Relaxed crystal structures

SrAgAl (P63/mmc), relaxed in r2SCAN:
{"group": "P6_3/mmc", "cell": {"a": 4.597, "c": 8.87}, "sites": [["Sr", "2a", 0, 0, 0], ["Ag", "2c", "1/3", "2/3", 0.25], ["Al", "2d", "1/3", "2/3", 0.75]]}

SrAgAl (Pnma), relaxed in r2SCAN:
{"group": "Pnma", "cell": {"a": 7.613, "b": 4.717, "c": 8.246}, "sites": [["Sr", "4c", 0.0238, 0.25, 0.6781], ["Ag", "4c", 0.2932, 0.25, 0.3778], ["Al", "4c", 0.1414, 0.25, 0.061]]}

SrAgAl (Pmma), relaxed in r2SCAN:
{"group": "Pmma", "cell": {"a": 4.724, "b": 7.768, "c": 8.288}, "sites": [["Sr", "2e", 0.25, 0, 0.6936], ["Sr", "2f", 0.25, 0.5, 0.7878], ["Al", "4k", 0.25, 0.1838, 0.0833], ["Ag", "4k", 0.25, 0.299, 0.401]]}

SrAgAl (Ima2), relaxed in r2SCAN:
{"group": "Ima2", "cell": {"a": 4.713, "b": 8.246, "c": 7.81}, "sites": [["Sr", "4b", 0.25, 0.694, 0], ["Al", "4b", 0.25, 0.0832, 0.1781], ["Ag", "4b", 0.25, 0.3975, 0.3163]]}

SrAgAl (Imm2), relaxed in r2SCAN:
{"group": "Imm2", "cell": {"a": 4.809, "b": 7.848, "c": 7.997}, "sites": [["Sr", "2a", 0, 0, 0.7], ["Sr", "2b", 0, 0.5, 0.812], ["Al", "4d", 0, 0.1744, 0.0907], ["Ag", "4d", 0, 0.303, 0.4189]]}

SrAgAl (Pmma), relaxed in r2SCAN:
{"group": "Pmma", "cell": {"a": 7.834, "b": 4.817, "c": 8.047}, "sites": [["Sr", "2e", 0.25, 0, 0.54], ["Sr", "2f", 0.25, 0.5, 0.9382], ["Al", "4i", 0.0697, 0, 0.1605], ["Ag", "4j", 0.0549, 0.5, 0.3225]]}

SrAgAl (P-6m2), relaxed in r2SCAN:
{"group": "P-6m2", "cell": {"a": 4.64, "c": 4.304}, "sites": [["Sr", "1b", 0, 0, 0.5], ["Ag", "1e", "2/3", "1/3", 0], ["Al", "1c", "1/3", "2/3", 0]]}

CaAgAl (P-6m2), relaxed in r2SCAN:
{"group": "P-6m2", "cell": {"a": 4.643, "c": 3.681}, "sites": [["Ca", "1b", 0, 0, 0.5], ["Ag", "1e", "2/3", "1/3", 0], ["Al", "1c", "1/3", "2/3", 0]]}

SrAgAl (C2/m), relaxed in r2SCAN:
{"group": "C2/m", "cell": {"a": 9.418, "b": 7.877, "c": 9.543, "beta": 120.41}, "sites": [["Sr", "4i", 0.711, 0, 0.4699], ["Sr", "4i", 0.6973, 0, 0.9844], ["Al", "8j", 0.0869, 0.175, 0.1682], ["Ag", "8j", 0.0889, 0.2151, 0.6785]]}

SrAgAl (Pnnm), relaxed in r2SCAN:
{"group": "Pnnm", "cell": {"a": 15.679, "b": 8.042, "c": 4.805}, "sites": [["Sr", "4g", 0.1246, 0.5426, 0], ["Sr", "4g", 0.6257, 0.5634, 0], ["Al", "4g", 0.0362, 0.1604, 0], ["Al", "4g", 0.2137, 0.1579, 0], ["Ag", "4g", 0.2747, 0.8295, 0], ["Ag", "4g", 0.471, 0.8217, 0]]}

SrAgAl (Pmmn), relaxed in r2SCAN:
{"group": "Pmmn", "origin": 2, "cell": {"a": 4.441, "b": 4.482, "c": 16.086}, "sites": [["Al", "2b", 0.25, 0.75, 0.0006], ["Ag", "2a", 0.25, 0.25, 0.0912], ["Sr", "2a", 0.25, 0.25, 0.8302], ["Al", "2a", 0.25, 0.25, 0.2552], ["Ag", "2b", 0.25, 0.75, 0.3438], ["Sr", "2b", 0.25, 0.75, 0.5862]]}

SrAgAl (Cmcm), relaxed in r2SCAN:
{"group": "Cmcm", "cell": {"a": 4.59, "b": 11.435, "c": 5.626}, "sites": [["Sr", "4c", 0, 0.289, 0.25], ["Al", "4a", 0, 0, 0], ["Ag", "4c", 0, 0.565, 0.25]]}

SrAgAl (C2/m), relaxed in r2SCAN:
{"group": "C2/m", "cell": {"a": 9.34, "b": 7.848, "c": 16.551, "beta": 91.82}, "sites": [["Sr", "4i", 0.0862, 0, 0.1091], ["Sr", "4i", 0.1673, 0, 0.631], ["Sr", "4i", 0.343, 0, 0.8573], ["Sr", "4i", 0.4113, 0, 0.3863], ["Ag", "8j", 0.1246, 0.1926, 0.451], ["Ag", "8j", 0.1267, 0.2934, 0.7914], ["Al", "8j", 0.1206, 0.175, 0.2876], ["Al", "8j", 0.1293, 0.3206, 0.9598]]}
